Relaxed surfaces of PdTe (P63/mmc)

Miller indices refer to the conventional cell with roughly a = 4.2 Å, c = 5.7 Å. A slab's termination, or an adsorbate's site, needn't be the most stable one. Unless it was free, the lattice is the bulk crystal's, which may come from another functional.

A (10-10) slab with OH added as an adsorbate (HOPd8Te8), relaxed in RPBE with the first 8 atoms held:
18
Lattice="4.2456 5.8041 0 -4.2456 5.8041 0 0 0 20.408" pbc="T T F"
Te 0 4.353 6.04
Te 0 10.157 6.04
Pd -2.123 2.928 7.209
Pd 2.123 2.928 7.209
Pd -2.123 5.779 7.209
Pd 2.123 5.779 7.209
Te 0 1.451 8.161
Te 0 7.255 8.161
Te 2.119 4.292 9.733
Te -2.126 4.414 9.733
Pd -0.067 2.878 10.699
Pd 0.055 5.829 10.698
Pd 4.179 5.828 10.699
Pd 0.055 8.682 10.698
Te -2.132 7.255 11.842
Te 2.115 7.255 11.913
O -2.266 7.255 13.892
H -1.359 7.255 14.249
